Relaxed structures from a DFT study of Ar on Mo's site at the 1/2⟨111⟩ edge dislocation in Mo (Im-3m)

They can include metastable forms and reference structures, such as a clean host or a free molecule. Learned potentials proposed many of the starting structures, and made any amorphous part.

The defect in the dipole's cell (ArMo608), relaxed in PBEsol with the first 432 atoms held:
609
Lattice="39.4671 0 0 0.48 30.9928 -2.5555 0 0 7.6665" pbc="T T T"
Mo 0.737 15.525 -1.279
Mo 19.166 15.548 -1.276
Mo 3.352 15.666 -1.283
Mo 16.553 15.688 -1.271
Mo 5.978 15.79 -1.285
Mo 13.926 15.808 -1.269
Mo 8.623 15.868 -1.281
Mo 11.278 15.875 -1.274
Mo 19.305 20.083 -1.265
Mo 3.249 20.169 -1.292
Mo 16.651 20.191 -1.264
Mo 5.921 20.255 -1.288
Mo 8.605 20.305 -1.281
Mo 11.294 20.31 -1.274
Mo 13.979 20.27 -1.267
Mo 3.116 24.606 -1.279
Mo 16.776 24.633 -1.279
Mo 5.853 24.684 -1.278
Mo 8.585 24.732 -1.278
Mo 11.314 24.739 -1.277
Mo 14.043 24.704 -1.277
Mo 19.711 28.874 -1.284
Mo 2.982 28.958 -1.275
Mo 16.897 29.002 -1.282
Mo 5.782 29.067 -1.276
Mo 8.563 29.141 -1.276
Mo 14.105 29.103 -1.283
Mo 11.332 29.156 -1.281
Mo 7.921 9.15 -0.061
Mo 0.536 0.027 -0.001
Mo 17.433 0.123 -0.001
Mo 3.369 0.162 -0.002
Mo 6.193 0.287 -0.003
Mo 14.602 0.259 -0.001
Mo 8.998 0.365 -0.001
Mo 11.792 0.355 -0.001
Mo 26 4.092 0.002
Mo 28.751 4.053 -0.001
Mo 31.499 4.063 -0.003
Mo 34.255 4.121 -0.004
Mo 23.237 4.174 0.003
Mo 37.024 4.211 -0.005
Mo 0.342 4.321 -0.009
Mo 20.457 4.281 0.006
Mo 3.151 4.448 -0.015
Mo 17.654 4.41 0.012
Mo 6.005 4.602 -0.018
Mo 14.806 4.567 0.015
Mo 11.882 4.737 0
Mo 8.942 4.756 -0.001
Mo 26.061 8.509 -0.007
Mo 28.769 8.474 -0.003
Mo 31.477 8.481 0.001
Mo 34.185 8.527 0.005
Mo 23.36 8.578 -0.009
Mo 36.887 8.604 0.007
Mo 20.668 8.673 -0.008
Mo 39.581 8.703 0.005
Mo 2.783 8.817 0
Mo 17.996 8.785 -0.003
Mo 15.368 8.926 0.015
Mo 5.402 8.957 -0.021
Mo 10.372 9.237 0.008
Mo 28.786 12.909 -0.006
Mo 31.459 12.915 0.003
Mo 26.12 12.958 -0.013
Mo 34.122 12.977 0.009
Mo 23.472 13.054 -0.015
Mo 36.768 13.08 0.011
Mo 20.845 13.179 -0.012
Mo 39.395 13.207 0.009
Mo 2.541 13.349 0.006
Mo 18.233 13.32 -0.008
Mo 5.145 13.5 0.004
Mo 15.631 13.474 -0.004
Mo 7.76 13.626 0.002
Mo 13.021 13.609 -0.001
Mo 10.391 13.67 0
Mo 20.969 17.727 0.007
Mo 39.271 17.75 -0.011
Mo 2.426 17.883 -0.013
Mo 18.353 17.864 0.012
Mo 5.066 17.995 -0.012
Mo 15.719 17.981 0.014
Mo 7.724 18.072 -0.007
Mo 10.396 18.096 0.002
Mo 13.065 18.064 0.01
Mo 2.286 22.367 -0.008
Mo 15.813 22.448 0.007
Mo 18.508 22.36 0.006
Mo 4.986 22.452 -0.007
Mo 7.693 22.509 -0.004
Mo 10.401 22.529 0.001
Mo 13.109 22.507 0.004
Mo 2.124 26.756 0.004
Mo 18.688 26.756 -0.007
Mo 4.898 26.854 0.002
Mo 7.657 26.924 0.001
Mo 10.407 26.95 0
Mo 13.156 26.926 -0.003
Mo 15.914 26.857 -0.004
Mo 21.696 30.924 -0.001
Mo 38.594 30.931 -0.001
Mo 12.836 9.119 0.058
Mo 4.847 6.682 1.25
Mo 7.726 6.818 1.226
Mo 22.242 2.038 1.281
Mo 36.157 2.006 1.274
Mo 38.969 2.127 1.272
Mo 19.421 2.17 1.283
Mo 2.33 2.26 1.269
Mo 16.58 2.319 1.285
Mo 5.179 2.408 1.269
Mo 8.033 2.543 1.271
Mo 13.721 2.477 1.281
Mo 10.875 2.571 1.279
Mo 25.12 6.316 1.276
Mo 27.85 6.268 1.276
Mo 30.578 6.262 1.276
Mo 33.309 6.298 1.277
Mo 22.385 6.396 1.278
Mo 36.044 6.367 1.277
Mo 19.643 6.496 1.283
Mo 38.785 6.46 1.275
Mo 2.066 6.567 1.267
Mo 16.886 6.612 1.296
Mo 14.068 6.742 1.31
Mo 11.056 6.852 1.3
Mo 27.882 10.699 1.27
Mo 30.571 10.69 1.277
Mo 33.258 10.725 1.284
Mo 22.534 10.842 1.262
Mo 25.2 10.752 1.264
Mo 35.934 10.801 1.29
Mo 38.594 10.906 1.29
Mo 1.764 11.03 1.288
Mo 19.887 10.957 1.265
Mo 17.268 11.093 1.27
Mo 4.369 11.178 1.281
Mo 14.681 11.264 1.281
Mo 6.945 11.353 1.271
Mo 12.107 11.42 1.286
Mo 9.524 11.462 1.274
Mo 22.646 15.356 1.27
Mo 38.463 15.43 1.279
Mo 20.036 15.499 1.276
Mo 1.608 15.573 1.275
Mo 17.425 15.642 1.284
Mo 4.225 15.71 1.271
Mo 6.857 15.822 1.271
Mo 14.804 15.772 1.287
Mo 9.509 15.879 1.276
Mo 12.163 15.86 1.284
Mo 1.477 20.097 1.264
Mo 4.138 20.201 1.263
Mo 14.872 20.248 1.29
Mo 17.538 20.157 1.291
Mo 6.814 20.276 1.27
Mo 9.502 20.311 1.276
Mo 12.19 20.302 1.284
Mo 4.029 24.635 1.277
Mo 17.689 24.604 1.276
Mo 6.765 24.704 1.276
Mo 9.495 24.739 1.278
Mo 12.223 24.732 1.278
Mo 14.953 24.684 1.278
Mo 1.106 28.876 1.282
Mo 3.917 28.997 1.28
Mo 17.833 28.961 1.272
Mo 6.712 29.097 1.28
Mo 12.255 29.145 1.275
Mo 15.033 29.074 1.272
Mo 9.486 29.154 1.278
Mo 37.95 4.246 2.55
Mo 1.275 4.361 2.545
Mo 4.096 4.495 2.539
Mo 6.971 4.659 2.537
Mo 26.964 8.493 2.55
Mo 21.564 8.639 2.547
Mo 24.26 8.552 2.547
Mo 6.254 9.014 2.521
Mo 8.748 9.203 2.507
Mo 27.007 12.936 2.544
Mo 24.353 13.019 2.54
Mo 21.718 13.135 2.542
Mo 19.102 13.271 2.546
Mo 0.676 17.796 2.544
Mo 3.303 17.923 2.542
Mo 5.95 18.025 2.544
Mo 3.185 22.398 2.547
Mo 5.887 22.475 2.549
Mo 19.617 26.718 2.547
Mo 1.48 0.072 2.554
Mo 18.378 0.075 2.554
Mo 4.312 0.206 2.554
Mo 15.544 0.216 2.554
Mo 7.13 0.321 2.553
Mo 12.727 0.331 2.556
Mo 9.93 0.373 2.554
Mo 24.16 4.143 2.558
Mo 26.917 4.074 2.557
Mo 29.666 4.051 2.554
Mo 32.417 4.078 2.552
Mo 35.176 4.148 2.552
Mo 21.386 4.243 2.561
Mo 18.592 4.365 2.566
Mo 15.761 4.51 2.57
Mo 12.871 4.684 2.567
Mo 9.923 4.78 2.555
Mo 29.671 8.472 2.554
Mo 32.38 8.492 2.558
Mo 35.087 8.55 2.561
Mo 37.787 8.635 2.562
Mo 1.008 8.739 2.56
Mo 18.882 8.746 2.551
Mo 3.665 8.86 2.552
Mo 16.235 8.876 2.562
Mo 13.665 9.045 2.599
Mo 11.18 9.222 2.593
Mo 29.677 12.905 2.552
Mo 32.348 12.93 2.561
Mo 35.006 13.008 2.566
Mo 37.646 13.12 2.566
Mo 0.801 13.253 2.564
Mo 3.409 13.399 2.561
Mo 16.498 13.422 2.551
Mo 6.015 13.547 2.559
Mo 13.892 13.569 2.553
Mo 8.635 13.652 2.557
Mo 11.269 13.661 2.556
Mo 19.227 17.82 2.566
Mo 16.6 17.945 2.569
Mo 13.952 18.041 2.567
Mo 8.614 18.086 2.55
Mo 11.287 18.092 2.56
Mo 19.405 22.326 2.561
Mo 16.712 22.421 2.562
Mo 8.596 22.52 2.553
Mo 11.304 22.526 2.557
Mo 14.012 22.491 2.56
Mo 3.05 26.791 2.558
Mo 16.837 26.826 2.55
Mo 5.819 26.882 2.557
Mo 8.574 26.938 2.556
Mo 11.323 26.948 2.554
Mo 14.074 26.907 2.552
Mo 39.539 30.976 2.555
Mo 23.177 1.997 3.836
Mo 37.092 2.045 3.829
Mo 20.364 2.124 3.837
Mo 0.443 2.17 3.827
Mo 3.277 2.308 3.824
Mo 17.53 2.267 3.84
Mo 14.674 2.425 3.839
Mo 6.132 2.458 3.825
Mo 8.98 2.568 3.826
Mo 11.822 2.555 3.837
Mo 26.031 6.296 3.831
Mo 28.759 6.262 3.831
Mo 31.488 6.269 3.831
Mo 34.22 6.318 3.832
Mo 23.297 6.366 3.832
Mo 36.957 6.397 3.832
Mo 0.233 6.494 3.828
Mo 20.558 6.461 3.835
Mo 2.987 6.605 3.816
Mo 17.809 6.572 3.845
Mo 5.788 6.724 3.801
Mo 8.73 6.847 3.791
Mo 26.093 10.73 3.821
Mo 28.778 10.691 3.827
Mo 31.467 10.697 3.834
Mo 34.152 10.747 3.842
Mo 23.421 10.809 3.817
Mo 36.823 10.834 3.845
Mo 20.767 10.916 3.819
Mo 39.476 10.945 3.845
Mo 18.138 11.045 3.824
Mo 2.636 11.076 3.842
Mo 5.231 11.236 3.833
Mo 15.54 11.203 3.832
Mo 7.805 11.399 3.826
Mo 12.967 11.376 3.841
Mo 10.387 11.468 3.835
Mo 23.518 15.311 3.824
Mo 36.719 15.337 3.837
Mo 20.905 15.451 3.829
Mo 39.334 15.478 3.833
Mo 2.48 15.62 3.828
Mo 18.296 15.595 3.837
Mo 15.679 15.732 3.841
Mo 5.101 15.752 3.825
Mo 7.739 15.848 3.828
Mo 13.045 15.837 3.841
Mo 10.394 15.881 3.835
Mo 2.362 20.134 3.819
Mo 18.423 20.121 3.846
Mo 5.028 20.23 3.821
Mo 15.762 20.221 3.846
Mo 7.709 20.293 3.827
Mo 10.398 20.313 3.834
Mo 13.085 20.288 3.841
Mo 2.202 24.575 3.833
Mo 18.602 24.572 3.83
Mo 4.942 24.661 3.832
Mo 7.675 24.72 3.832
Mo 10.405 24.741 3.833
Mo 13.133 24.72 3.833
Mo 15.864 24.66 3.832
Mo 2.045 28.918 3.836
Mo 18.771 28.919 3.827
Mo 4.851 29.034 3.835
Mo 15.964 29.04 3.828
Mo 7.638 29.122 3.835
Mo 13.179 29.128 3.829
Mo 10.409 29.159 3.832
Mo 15.018 6.695 3.86
Mo 12.106 6.833 3.881
Mo 19.324 0.027 5.11
Mo 2.425 0.117 5.11
Mo 5.254 0.248 5.109
Mo 16.488 0.17 5.109
Mo 8.065 0.348 5.109
Mo 13.663 0.298 5.111
Mo 10.86 0.369 5.109
Mo 25.081 4.116 5.113
Mo 27.834 4.061 5.111
Mo 30.582 4.054 5.108
Mo 33.335 4.097 5.107
Mo 22.313 4.207 5.115
Mo 36.099 4.179 5.106
Mo 19.526 4.322 5.119
Mo 38.878 4.283 5.103
Mo 2.211 4.403 5.099
Mo 5.047 4.546 5.093
Mo 16.71 4.458 5.126
Mo 13.843 4.626 5.127
Mo 7.948 4.712 5.099
Mo 10.895 4.772 5.108
Mo 25.16 8.528 5.103
Mo 27.866 8.482 5.106
Mo 30.574 8.474 5.11
Mo 33.283 8.508 5.114
Mo 22.462 8.607 5.102
Mo 35.988 8.576 5.117
Mo 19.774 8.708 5.104
Mo 38.685 8.668 5.117
Mo 1.898 8.776 5.114
Mo 17.114 8.829 5.112
Mo 4.54 8.907 5.101
Mo 14.512 8.981 5.139
Mo 7.095 9.082 5.061
Mo 9.574 9.234 5.087
Mo 27.895 12.919 5.101
Mo 30.568 12.907 5.111
Mo 25.235 12.986 5.096
Mo 33.236 12.951 5.118
Mo 35.888 13.042 5.121
Mo 22.594 13.093 5.096
Mo 19.972 13.224 5.099
Mo 38.521 13.163 5.121
Mo 1.672 13.3 5.119
Mo 4.277 13.45 5.115
Mo 17.365 13.37 5.104
Mo 14.762 13.523 5.107
Mo 6.886 13.59 5.114
Mo 12.146 13.64 5.111
Mo 9.513 13.667 5.112
Mo 1.55 17.84 5.099
Mo 20.099 17.774 5.12
Mo 17.478 17.906 5.124
Mo 4.184 17.96 5.098
Mo 14.837 18.013 5.123
Mo 6.836 18.051 5.101
Mo 9.504 18.094 5.109
Mo 12.177 18.081 5.118
Mo 1.388 22.334 5.103
Mo 4.085 22.426 5.103
Mo 17.611 22.392 5.118
Mo 6.79 22.494 5.105
Mo 9.499 22.527 5.11
Mo 12.207 22.519 5.113
Mo 14.913 22.471 5.117
Mo 1.196 26.72 5.116
Mo 3.974 26.824 5.113
Mo 17.761 26.792 5.105
Mo 6.739 26.905 5.112
Mo 9.491 26.947 5.111
Mo 12.239 26.94 5.108
Mo 14.993 26.884 5.107
Mo 20.75 30.972 5.11
Mo 12.011 9.179 5.168
Mo 6.746 6.771 6.35
Mo 21.304 2.08 6.392
Mo 38.03 2.085 6.383
Mo 1.385 2.214 6.382
Mo 18.477 2.218 6.394
Mo 4.227 2.357 6.38
Mo 15.628 2.372 6.396
Mo 7.084 2.505 6.384
Mo 12.77 2.521 6.391
Mo 9.927 2.575 6.386
Mo 24.209 6.34 6.387
Mo 26.94 6.28 6.386
Mo 29.668 6.26 6.387
Mo 32.398 6.281 6.387
Mo 35.132 6.341 6.387
Mo 21.472 6.427 6.389
Mo 37.871 6.428 6.387
Mo 1.149 6.53 6.381
Mo 18.727 6.533 6.397
Mo 3.913 6.644 6.367
Mo 15.956 6.653 6.412
Mo 13.098 6.794 6.433
Mo 9.837 6.851 6.375
Mo 26.987 10.712 6.378
Mo 29.674 10.688 6.385
Mo 32.363 10.709 6.392
Mo 24.31 10.779 6.374
Mo 35.044 10.772 6.399
Mo 21.649 10.878 6.373
Mo 37.71 10.868 6.401
Mo 0.888 10.987 6.401
Mo 19.011 11 6.377
Mo 3.505 11.125 6.396
Mo 16.403 11.146 6.383
Mo 6.089 11.297 6.385
Mo 13.826 11.325 6.396
Mo 8.665 11.438 6.381
Mo 11.248 11.452 6.396
Mo 21.775 15.403 6.383
Mo 37.592 15.383 6.391
Mo 29.692 19.537 -1.286
Mo 27.105 19.627 -1.289
Mo 32.274 19.6 -1.273
Mo 24.528 19.797 -1.274
Mo 34.853 19.756 -1.28
Mo 21.93 19.949 -1.266
Mo 37.448 19.918 -1.291
Mo 0.601 20.055 -1.294
Mo 27.793 24.169 -1.273
Mo 24.999 24.306 -1.291
Mo 34.34 24.273 -1.262
Mo 22.245 24.427 -1.292
Mo 37.108 24.395 -1.269
Mo 0.38 24.508 -1.276
Mo 19.509 24.536 -1.28
Mo 28.25 28.418 -1.299
Mo 31.101 28.413 -1.266
Mo 25.374 28.593 -1.294
Mo 33.949 28.551 -1.267
Mo 22.532 28.742 -1.287
Mo 36.808 28.704 -1.269
Mo 39.635 28.835 -1.274
Mo 31.509 24.114 -1.15
Mo 28.802 17.342 -0.002
Mo 31.439 17.349 -0.003
Mo 26.179 17.433 0.002
Mo 34.061 17.45 -0.007
Mo 23.574 17.576 0.004
Mo 36.666 17.597 -0.008
Mo 28.895 21.771 -0.035
Mo 31.346 21.786 0.032
Mo 26.396 21.956 -0.012
Mo 33.85 21.973 0.005
Mo 23.821 22.12 0.001
Mo 36.431 22.135 -0.006
Mo 21.182 22.249 0.005
Mo 39.075 22.261 -0.009
Mo 30.139 26.165 -0.002
Mo 27.12 26.35 -0.022
Mo 33.158 26.358 0.018
Mo 24.274 26.508 -0.017
Mo 36.003 26.517 0.013
Mo 21.469 26.638 -0.011
Mo 38.809 26.644 0.008
Mo 30.144 30.608 -0.001
Mo 27.345 30.676 -0.001
Mo 32.942 30.682 -0.001
Mo 24.524 30.793 -0.002
Mo 35.764 30.8 0
Mo 28.768 24.107 1.142
Mo 30.584 1.843 1.275
Mo 25.041 1.93 1.278
Mo 27.823 1.853 1.279
Mo 33.357 1.899 1.276
Mo 27.91 15.141 1.27
Mo 30.564 15.122 1.276
Mo 25.269 15.228 1.267
Mo 33.213 15.179 1.284
Mo 35.846 15.289 1.283
Mo 30.551 19.539 1.28
Mo 27.968 19.587 1.268
Mo 33.137 19.643 1.284
Mo 25.39 19.738 1.275
Mo 35.716 19.816 1.269
Mo 22.798 19.899 1.287
Mo 20.182 20.039 1.291
Mo 38.317 19.967 1.262
Mo 32.48 24.178 1.269
Mo 25.93 24.262 1.257
Mo 35.269 24.316 1.286
Mo 23.16 24.385 1.265
Mo 38.023 24.436 1.287
Mo 1.293 24.542 1.277
Mo 20.422 24.501 1.272
Mo 29.181 28.41 1.264
Mo 32.033 28.423 1.296
Mo 26.334 28.543 1.264
Mo 34.909 28.602 1.291
Mo 23.475 28.696 1.266
Mo 37.751 28.749 1.284
Mo 20.647 28.832 1.271
Mo 34.93 17.496 2.549
Mo 37.535 17.648 2.546
Mo 29.702 21.752 2.544
Mo 27.23 21.895 2.53
Mo 24.687 22.063 2.548
Mo 37.307 22.181 2.548
Mo 0.499 22.297 2.546
Mo 28.095 26.285 2.518
Mo 31.201 26.283 2.525
Mo 25.213 26.464 2.53
Mo 22.403 26.594 2.545
Mo 29.683 17.335 2.554
Mo 27.053 17.393 2.554
Mo 32.314 17.372 2.55
Mo 24.44 17.522 2.558
Mo 21.838 17.676 2.563
Mo 32.2 21.803 2.563
Mo 34.702 22.033 2.558
Mo 22.067 22.211 2.562
Mo 34.103 26.406 2.579
Mo 36.939 26.56 2.568
Mo 39.738 26.685 2.561
Mo 28.284 30.64 2.553
Mo 31.071 30.618 2.559
Mo 25.466 30.748 2.554
Mo 33.874 30.71 2.551
Mo 36.708 30.846 2.555
Mo 22.636 30.883 2.555
Mo 28.747 1.841 3.834
Mo 25.974 1.894 3.833
Mo 31.507 1.856 3.83
Mo 34.291 1.936 3.832
Mo 28.794 15.126 3.827
Mo 31.448 15.133 3.836
Mo 26.146 15.192 3.823
Mo 34.094 15.21 3.84
Mo 28.826 19.556 3.816
Mo 31.417 19.564 3.846
Mo 26.242 19.67 3.825
Mo 34 19.687 3.837
Mo 23.665 19.849 3.84
Mo 36.58 19.868 3.821
Mo 21.058 19.995 3.845
Mo 39.191 20.012 3.818
Ar 30.129 23.988 3.828
Mo 26.832 24.197 3.786
Mo 24.096 24.349 3.815
Mo 36.172 24.359 3.847
Mo 21.332 24.464 3.828
Mo 38.937 24.473 3.835
Mo 30.142 28.389 3.832
Mo 27.28 28.491 3.813
Mo 24.425 28.646 3.821
Mo 35.858 28.655 3.842
Mo 21.587 28.788 3.824
Mo 38.695 28.792 3.839
Mo 33.435 24.208 3.874
Mo 33.003 28.498 3.851
Mo 30.559 17.338 5.108
Mo 27.927 17.361 5.111
Mo 33.188 17.406 5.107
Mo 25.31 17.476 5.113
Mo 35.801 17.544 5.104
Mo 22.706 17.625 5.117
Mo 38.404 17.698 5.101
Mo 28.043 21.79 5.098
Mo 30.54 21.761 5.121
Mo 33.016 21.91 5.13
Mo 25.546 22.017 5.102
Mo 35.564 22.078 5.113
Mo 22.947 22.166 5.114
Mo 38.189 22.224 5.1
Mo 20.292 22.287 5.118
Mo 29.08 26.28 5.14
Mo 32.183 26.291 5.144
Mo 26.176 26.396 5.084
Mo 35.064 26.474 5.132
Mo 23.338 26.551 5.094
Mo 37.874 26.601 5.118
Mo 20.539 26.68 5.102
Mo 29.216 30.617 5.104
Mo 32.003 30.644 5.111
Mo 26.413 30.703 5.113
Mo 23.58 30.839 5.109
Mo 34.822 30.756 5.11
Mo 37.652 30.889 5.11
Mo 29.665 1.838 6.388
Mo 26.899 1.872 6.391
Mo 32.432 1.876 6.385
Mo 24.112 1.964 6.39
Mo 35.22 1.969 6.387
Mo 29.678 15.119 6.386
Mo 27.028 15.165 6.378
Mo 32.331 15.152 6.392
Mo 34.971 15.248 6.395
Mo 24.393 15.267 6.379
